Relaxed point defects in Re5Si6Al4 (I4)

Each is one defect in a periodic cell, named by the atoms that it adds and removes. Nearby atoms may have rearranged, and its site needn't be the most stable one. Unless it was free, the lattice is the bulk crystal's, which may come from another functional.

One interstitial H atom (Al4HRe5Si6), relaxed in r2SCAN with the lattice free:
16
Lattice="0 0 -7.8864 3.5885 3.4967 -11.8297 3.7098 -3.6179 11.8297" pbc="T T T"
Re 3.589 3.494 -19.674
Si 3.589 3.494 -17.135
Si 3.589 3.494 -14.519
Si 4.341 1.326 -10.616
Al 2.177 0.63 -9.27
Re 4.361 1.362 -7.905
Si 2.174 0.675 -6.649
Al 4.36 1.384 -5.309
H 3.65 -0.064 -4.314
Re 5.313 -0.873 -3.986
Re 1.987 0.746 -3.986
Si 2.959 -1.454 -2.73
Al 5.122 -0.757 -1.383
Re 2.938 -1.489 -0.018
Si 5.125 -0.802 1.237
Al 2.94 -1.511 2.578
